Relaxed structures from a DFT study of an O vacancy near the interface of Hf0.5Zr0.5O2/SiO2 on Si(001)

They can include metastable forms and reference structures, such as a clean host or a free molecule. Learned potentials proposed many of the starting structures, and made any amorphous part.

A reaction's end (H5Hf17O129Si122Zr16, charge +1), relaxed in HSE06:
289
Lattice="10.8885 0 0 0 10.8885 0 1.0861 -0.355 38.0228" pbc="T T T"
O 2.857 2.725 0.144
O 8.325 8.112 0.21
Si 4.033 3.849 0.297
Si 9.465 9.268 0.284
Si 1.6 1.727 0.426
Si 2.012 7.06 0.396
Si 4.108 9.394 0.439
Si 7.209 6.973 0.512
Si 7.512 1.802 0.595
Si 9.179 3.576 0.63
Si 2.831 0.057 1.633
Si 0.246 8.152 1.561
Si 8.485 0.019 1.729
Si 5.673 2.784 1.671
Si 3.033 5.463 1.728
Si 8.313 5.389 1.815
Si 5.638 8.196 1.754
Si 0.108 2.763 1.859
Si 4.272 1.384 2.993
Si 9.789 6.799 3.012
Si 1.532 9.537 3.014
Si 1.563 4.161 3.078
Si 4.348 6.804 3.138
Si 7.036 9.575 3.06
Si 9.789 1.297 3.202
Si 6.927 4.109 3.171
Si 5.633 0.032 4.393
Si 2.93 2.747 4.388
Si 8.354 2.711 4.445
Si 0.219 5.494 4.449
Si 2.918 8.194 4.393
Si 8.408 8.172 4.38
Si 5.648 5.473 4.547
Si 0.26 10.843 4.506
Si 1.609 1.381 5.798
Si 6.985 1.37 5.788
Si 4.253 4.089 5.813
Si 9.736 4.098 5.781
Si 7.061 6.844 5.814
Si 1.572 6.853 5.789
Si 4.288 9.549 5.771
Si 9.737 9.505 5.805
Si 8.365 0.006 7.12
Si 0.216 2.738 7.139
Si 5.64 2.737 7.145
Si 2.913 5.483 7.142
Si 5.665 8.2 7.144
Si 2.955 0.026 7.166
Si 8.397 5.458 7.169
Si 0.21 8.168 7.169
Si 4.317 1.388 8.531
Si 9.718 1.372 8.482
Si 1.565 4.125 8.497
Si 7.002 4.092 8.502
Si 4.296 6.822 8.499
Si 9.749 6.817 8.543
Si 1.572 9.54 8.504
Si 7.029 9.558 8.509
Si 11.061 -0.007 9.834
Si 2.957 2.796 9.843
Si 5.697 0.036 9.876
Si 8.35 2.718 9.856
Si 5.65 5.455 9.863
Si 11.104 5.454 9.89
Si 2.954 8.196 9.863
Si 8.372 8.19 9.88
Si 1.563 1.395 11.083
Si 9.69 4.094 11.197
Si 1.59 6.834 11.222
Si 6.991 6.827 11.219
Si 4.353 9.553 11.207
Si 7.027 1.374 11.293
Si 4.32 4.117 11.277
Si 9.708 9.553 11.268
Si 2.973 0.111 12.415
Si 11.063 2.67 12.445
Si 2.971 5.529 12.608
Si 8.345 5.474 12.566
Si 5.681 8.19 12.628
Si 11.113 8.191 12.575
Si 8.333 -0.021 12.698
Si 5.678 2.743 12.667
Si 1.531 4.064 13.718
Si 1.673 9.621 13.746
Si 9.783 1.341 13.943
Si 9.73 6.832 13.921
Si 4.276 1.341 13.956
Si 7.024 4.138 14.025
Si 4.266 6.924 14.053
Si 6.996 9.498 14.139
Si 2.613 2.549 15.093
Si 10.933 5.207 15.07
Si 0.568 0.203 15.162
Si 8.734 2.997 15.2
Si 3.287 8.778 15.207
Si 5.093 10.41 15.235
Si 5.871 5.777 15.318
Si 8.232 7.87 15.433
O 1.565 1.411 15.615
O 9.845 4.112 15.691
O 7.065 6.789 15.786
H 0.817 5.828 16.17
O 2.985 3.363 16.457
H 5.378 -0.071 16.642
O 8.187 2.257 16.557
O 11.229 10.276 16.575
O 5.155 5.379 16.733
O 2.498 8.642 16.678
O 8.928 8.155 16.913
Si 1.319 9.384 17.522
Si 2.557 3.437 18.007
O 6.459 3.532 18.012
O 10.015 5.997 18.041
Si 7.878 2.759 18.051
O 1.053 4.069 18.196
Si 5.312 4.657 18.152
Si 9.787 7.593 18.162
O 11.23 8.311 18.247
O 2.608 1.964 18.649
O 9.209 3.56 18.573
O 3.821 4.243 18.666
Si 10.477 4.592 18.709
O 2.045 10.271 18.673
O 7.56 1.524 19.022
O 5.941 5.606 19.318
Si 2.063 0.749 19.533
O 8.968 7.886 19.582
O 11.411 1.128 19.91
O 6.569 10.138 19.988
Si 7.513 0.549 20.282
O 10.641 4.864 20.299
O 9.078 0.115 20.513
Si 6.35 5.279 20.841
O 2.917 0.593 20.897
Si 10.355 0.912 21.075
O 7.829 4.743 21.215
Si 9.095 8.11 21.164
Hf 5.9 8.87 21.315
O 5.301 4.206 21.488
O 6.287 6.755 21.53
O 7.088 1.226 21.678
O 3.268 5.783 21.74
O 10.342 8.822 21.735
H 9.154 6.703 21.829
O 10.008 2.339 21.851
Zr 9.707 4.321 21.877
O 4.095 8.28 21.957
O 7.792 8.634 22.026
O 2.877 3.164 22.22
Si 3.908 4.39 22.255
O 1.532 7.665 22.28
O 10.97 0.218 22.401
Si 3.012 7.195 22.465
O 5.363 10.318 22.63
Hf 3.153 1.046 22.795
O 11.263 4.779 23.16
Zr 0.691 9.218 23.235
O 2.57 9.983 23.346
Zr 7.521 6.684 23.351
Hf 6.583 0.885 23.572
O 4.889 1.95 23.616
O 1.568 1.82 23.717
O 8.867 5.005 23.831
O 3.85 4.612 23.909
O 6.47 5.054 23.881
Hf 10.445 1.524 24.013
O 8.435 2.062 24.016
O 3.36 7.223 24.127
O 5.883 7.63 24.124
Hf 1.848 3.827 24.211
Zr 4.422 9.24 24.212
Zr 10.437 6.021 24.814
O 8.735 7.462 24.772
O 11.459 7.829 24.785
O 10.645 10.63 24.828
O 6.255 10.19 24.934
O 3.727 0.32 25.131
Zr 7.507 3.647 25.082
Hf 5.033 5.936 25.066
O 11.003 3.075 25.298
O 6.598 1.727 25.546
O 1.404 5.479 25.485
Zr 4.543 2.205 25.773
O 2.706 3 25.922
O 5.59 4.031 25.979
Hf 2.162 7.318 26.109
O 3.711 8.779 26.113
O 6.722 6.271 26.371
O 3.766 6.044 26.589
O 9.758 5.98 26.645
O 8.63 9.757 26.579
Zr 6.833 -0.25 26.828
Hf 8.312 7.59 26.829
O 1.474 0.781 26.929
Hf 10.538 10.437 26.888
O 8.003 3.76 26.96
O 1.289 9.128 26.962
Zr 3.029 10.476 27.012
O 9.951 1.471 27.122
Hf 0.938 2.719 27.229
O 4.733 0.9 27.39
O 6.543 8.8 27.62
Zr 6.514 4.936 27.969
O 1.908 6.869 28.129
O 9.982 7.912 28.076
O 7.288 1.155 28.223
O 10.4 3.933 28.257
O 2.27 3.749 28.386
Hf 8.892 2.511 28.473
O 4.929 3.673 28.512
Zr 3.373 5.46 28.59
O 8.029 6.2 28.602
Hf 9.956 5.866 28.843
O 5.224 6.401 28.918
O 2.773 9.717 28.979
O 10.61 10.323 28.951
Zr 11.717 8.511 29.079
Zr 5.622 1.896 29.275
O 0.911 1.867 29.428
O 7.315 3.478 29.473
Hf 5.798 8.334 29.474
O 5.429 10.467 29.687
O 3.751 1.505 29.95
O 11.065 6.934 30.194
O 9.26 1.872 30.345
Hf 2.354 2.949 30.293
O 2.899 5.077 30.452
O 7.399 8.214 30.467
Hf 3.647 10.37 30.609
Zr 10.891 0.484 30.684
O 9.562 4.667 30.812
O 4.445 8.485 30.974
O 11.768 9.356 30.983
O 5.851 2.517 31.321
Zr 7.928 3.254 31.506
O 1.976 0.856 31.67
O 1.057 3.678 31.735
Si 10.588 4.501 32.043
Si 7.729 8.413 32.036
O 3.507 3.368 32.146
O 7.086 4.948 32.172
O 2.417 7.205 32.338
O 9.187 7.85 32.288
Hf 11.173 7.863 32.26
O 9.887 0.13 32.382
O 7.486 9.961 32.401
Si 4.838 2.596 32.602
Zr 2.525 5.176 32.578
O 7.807 1.71 32.708
O 11.245 5.811 32.7
O 3.22 9.839 32.761
O 4.277 1.103 32.942
O 6.523 7.604 32.854
Si 8.412 0.257 33.029
Si 2.761 0.475 33.071
O 4.754 5.961 33.051
Hf 4.074 7.953 33.053
O 9.772 3.602 33.152
Si 6.4 5.955 33.201
O 5.436 3.307 33.934
O 11.193 8.725 34.03
O 1.939 0.785 34.384
O 2.45 5.239 34.518
O 8.256 0.079 34.643
O 7.209 5.848 34.604
Si 9.996 3.441 34.821
O 3.427 7.643 34.899
O 11.52 2.88 35.15
O 8.8 2.509 35.326
O 9.275 7.465 35.337
O 3.491 2.535 35.403
O 9.647 4.912 35.369
Si 1.965 1.948 35.532
Si 5.116 2.796 35.472
Si 2.459 6.491 35.55
Si 10.76 8.153 35.472
O 6.208 1.578 35.606
Si 8.503 6.064 35.58
Si 7.818 1.255 35.663
O 11.84 7.005 35.82
O 5.438 3.802 36.709
O 10.811 9.232 36.706
O 1.882 1.26 36.99
O 2.887 5.923 37.002
O 7.883 6.001 37.072
O 8.165 0.814 37.16
H 5.839 9.611 37.248
H 10.727 3.629 37.31
O 4.107 7.911 37.985

A reaction's end (H5Hf17O129Si122Zr16, charge +1), relaxed in HSE06:
289
Lattice="10.8885 0 0 0 10.8885 0 1.0861 -0.355 38.0228" pbc="T T T"
O 2.851 2.722 0.154
O 8.316 8.112 0.217
Si 4.029 3.844 0.304
Si 9.46 9.263 0.288
Si 1.595 1.723 0.43
Si 2.004 7.053 0.4
Si 4.098 9.391 0.444
Si 7.203 6.97 0.515
Si 7.505 1.796 0.599
Si 9.169 3.571 0.636
Si 2.821 0.052 1.639
Si 0.237 8.143 1.566
Si 8.477 0.013 1.733
Si 5.665 2.776 1.676
Si 3.024 5.457 1.733
Si 8.302 5.384 1.82
Si 5.628 8.19 1.757
Si 0.098 2.756 1.862
Si 4.261 1.379 2.999
Si 9.777 6.794 3.018
Si 1.52 9.532 3.018
Si 1.551 4.156 3.081
Si 4.335 6.801 3.142
Si 7.024 9.57 3.063
Si 9.777 1.293 3.206
Si 6.915 4.104 3.175
Si 5.619 0.026 4.398
Si 2.915 2.741 4.391
Si 8.34 2.706 4.449
Si 2.903 8.188 4.397
Si 8.393 8.166 4.384
Si 0.205 5.487 4.453
Si 0.245 10.837 4.51
Si 5.633 5.467 4.55
Si 1.592 1.376 5.801
Si 6.968 1.366 5.792
Si 4.235 4.085 5.815
Si 9.719 4.093 5.786
Si 1.556 6.847 5.793
Si 7.044 6.839 5.818
Si 4.271 9.544 5.776
Si 9.72 9.501 5.809
Si 8.346 0.002 7.124
Si 5.62 2.733 7.146
Si 11.086 2.731 7.143
Si 2.895 5.476 7.146
Si 5.646 8.194 7.149
Si 2.936 0.021 7.17
Si 8.378 5.452 7.173
Si 11.079 8.161 7.172
Si 4.295 1.386 8.533
Si 9.698 1.367 8.488
Si 1.544 4.121 8.5
Si 6.979 4.087 8.505
Si 4.275 6.816 8.504
Si 9.726 6.814 8.546
Si 1.551 9.534 8.507
Si 7.009 9.554 8.513
Si 11.036 -0.018 9.838
Si 2.934 2.79 9.845
Si 5.673 0.032 9.876
Si 8.325 2.713 9.86
Si 11.08 5.449 9.891
Si 5.629 5.452 9.868
Si 2.929 8.188 9.867
Si 8.349 8.186 9.885
Si 1.538 1.386 11.08
Si 9.661 4.095 11.199
Si 1.559 6.831 11.227
Si 6.965 6.829 11.225
Si 4.329 9.549 11.206
Si 7.004 1.365 11.295
Si 4.294 4.114 11.278
Si 9.683 9.545 11.279
Si 2.942 0.097 12.414
Si 11.029 2.66 12.434
Si 2.942 5.526 12.608
Si 8.324 5.483 12.574
Si 5.655 8.194 12.634
Si 11.082 8.18 12.592
Si 8.302 -0.032 12.708
Si 5.652 2.736 12.661
Si 1.496 4.052 13.702
Si 1.641 9.616 13.756
Si 4.254 1.326 13.942
Si 9.755 1.335 13.94
Si 6.994 4.143 14.013
Si 9.7 6.832 13.957
Si 4.226 6.938 14.049
Si 6.971 9.487 14.163
Si 2.583 2.529 15.058
Si 10.912 5.19 15.074
Si 0.531 0.194 15.169
Si 8.704 3.001 15.181
Si 3.251 8.788 15.231
Si 5.065 10.41 15.243
Si 5.829 5.782 15.294
Si 8.197 7.861 15.49
O 1.536 1.402 15.608
O 9.823 4.095 15.709
O 7.024 6.771 15.804
H 0.824 5.799 16.159
O 2.967 3.353 16.413
O 8.126 2.256 16.531
H 5.344 -0.054 16.646
O 11.182 10.276 16.584
O 5.068 5.374 16.684
O 2.468 8.675 16.707
O 8.853 8.139 16.988
Si 1.262 9.386 17.548
Si 2.499 3.391 17.95
Si 7.754 2.733 18.007
O 6.353 3.537 17.992
O 9.997 5.966 17.964
O 0.958 3.953 18.102
Si 5.195 4.664 18.104
Si 9.748 7.557 18.217
O 11.19 8.284 18.244
O 2.631 1.923 18.583
O 9.038 3.617 18.591
O 3.709 4.26 18.63
Si 10.426 4.558 18.624
O 1.938 10.278 18.725
O 7.445 1.517 18.99
O 5.803 5.63 19.271
Si 2.057 0.776 19.545
O 9.009 7.731 19.68
H 8.159 4.274 19.937
O 0.57 1.3 19.956
O 6.674 10.102 20.021
O 10.627 4.827 20.206
Si 7.534 0.571 20.285
O 9.129 0.299 20.469
O 7.804 4.561 20.81
Si 6.276 5.254 20.757
O 2.938 0.62 20.888
Si 10.381 1.063 21.102
Si 9.176 7.734 21.325
Hf 6.031 8.818 21.34
O 5.315 4.164 21.477
O 6.384 6.649 21.53
O 7.088 1.255 21.671
O 3.321 5.786 21.727
O 10.288 8.761 21.804
O 10.064 2.482 21.927
Zr 9.896 4.532 21.948
O 4.197 8.255 21.97
O 7.841 8.522 22.112
O 2.877 3.177 22.229
O 1.606 7.715 22.203
Si 3.924 4.385 22.258
O 10.964 0.265 22.384
Si 3.066 7.207 22.444
O 5.451 10.284 22.627
Hf 3.162 1.045 22.8
O 11.403 4.907 23.147
Zr 0.694 9.214 23.188
O 2.61 9.992 23.316
Zr 7.611 6.722 23.422
Hf 6.61 0.875 23.567
O 4.909 1.936 23.609
O 1.594 1.831 23.744
O 8.93 4.974 23.845
O 3.892 4.608 23.907
O 6.535 5.04 23.867
Hf 10.462 1.536 24.026
O 8.45 2.015 24.036
O 3.381 7.217 24.113
O 5.904 7.635 24.133
Hf 1.903 3.826 24.249
Zr 4.457 9.232 24.182
O 11.514 7.817 24.752
O 10.674 10.629 24.819
Zr 10.475 6.033 24.87
O 8.797 7.463 24.86
O 6.266 10.192 24.953
O 3.733 0.338 25.131
Zr 7.531 3.628 25.083
Hf 5.083 5.931 25.054
O 11.022 3.129 25.282
O 1.442 5.479 25.529
O 6.612 1.723 25.555
Zr 4.576 2.191 25.776
O 2.739 3.014 25.939
O 5.622 4.029 25.971
Hf 2.21 7.33 26.096
O 3.739 8.792 26.097
O 6.76 6.267 26.374
O 3.815 6.054 26.58
O 8.656 9.761 26.606
O 9.811 5.983 26.701
Zr 6.851 10.63 26.834
O 1.494 0.798 26.924
Hf 8.336 7.595 26.887
Hf 10.566 10.452 26.875
O 8.03 3.76 26.961
O 1.304 9.131 26.951
Zr 3.046 10.481 26.996
O 9.973 1.491 27.098
Hf 0.956 2.735 27.235
O 4.754 0.889 27.394
O 6.567 8.792 27.636
Zr 6.537 4.932 27.965
O 1.962 6.896 28.128
O 9.995 7.912 28.126
O 7.308 1.152 28.227
O 10.418 3.928 28.278
O 2.285 3.762 28.389
Hf 8.908 2.505 28.47
O 4.953 3.665 28.502
Zr 3.397 5.472 28.583
O 8.046 6.191 28.624
Hf 9.976 5.858 28.878
O 5.248 6.399 28.923
O 10.641 10.336 28.943
O 2.793 9.727 28.972
Zr 0.855 8.514 29.078
Zr 5.641 1.895 29.277
O 0.935 1.873 29.425
O 7.337 3.475 29.475
Hf 5.808 8.332 29.483
O 5.446 10.469 29.696
O 3.771 1.51 29.953
O 11.115 6.926 30.204
O 9.283 1.875 30.345
Hf 2.377 2.958 30.293
O 2.932 5.082 30.45
O 7.413 8.214 30.471
Hf 3.659 10.374 30.607
Zr 10.913 0.488 30.679
O 9.579 4.675 30.827
O 4.455 8.487 30.98
O 0.901 9.36 30.981
O 5.869 2.519 31.325
Zr 7.946 3.254 31.506
O 1.995 0.86 31.67
O 1.078 3.688 31.734
Si 7.749 8.412 32.037
O 3.524 3.371 32.149
Si 10.608 4.506 32.055
O 7.102 4.947 32.174
O 2.434 7.212 32.345
O 9.208 7.848 32.282
Hf 11.195 7.867 32.259
O 9.909 0.13 32.379
O 7.508 9.96 32.403
Si 4.854 2.599 32.605
Zr 2.547 5.183 32.575
O 7.828 1.711 32.709
O 11.264 5.816 32.712
O 3.235 9.843 32.766
O 4.292 1.108 32.949
O 6.543 7.605 32.857
Si 8.435 0.257 33.028
O 4.769 5.966 33.05
Si 2.776 0.479 33.072
Hf 4.09 7.96 33.06
O 9.793 3.602 33.16
Si 6.415 5.956 33.2
O 5.447 3.311 33.94
O 11.202 8.728 34.033
O 1.949 0.788 34.383
O 2.469 5.238 34.517
O 8.275 0.08 34.643
O 7.22 5.845 34.606
Si 10.009 3.441 34.828
O 3.442 7.642 34.905
O 11.532 2.882 35.161
O 8.812 2.51 35.332
O 9.284 7.464 35.341
O 3.503 2.53 35.41
O 9.657 4.912 35.377
Si 1.975 1.946 35.535
Si 5.126 2.795 35.475
Si 2.471 6.489 35.549
Si 10.769 8.151 35.472
O 6.22 1.578 35.604
Si 8.511 6.062 35.583
Si 7.83 1.255 35.662
O 11.851 7.005 35.817
O 5.443 3.796 36.718
O 10.814 9.226 36.712
O 1.885 1.254 36.991
O 2.889 5.917 37.004
O 7.885 5.999 37.074
O 8.169 0.811 37.161
H 10.718 3.625 37.316
H 5.827 9.608 37.255
O 4.095 7.909 37.993
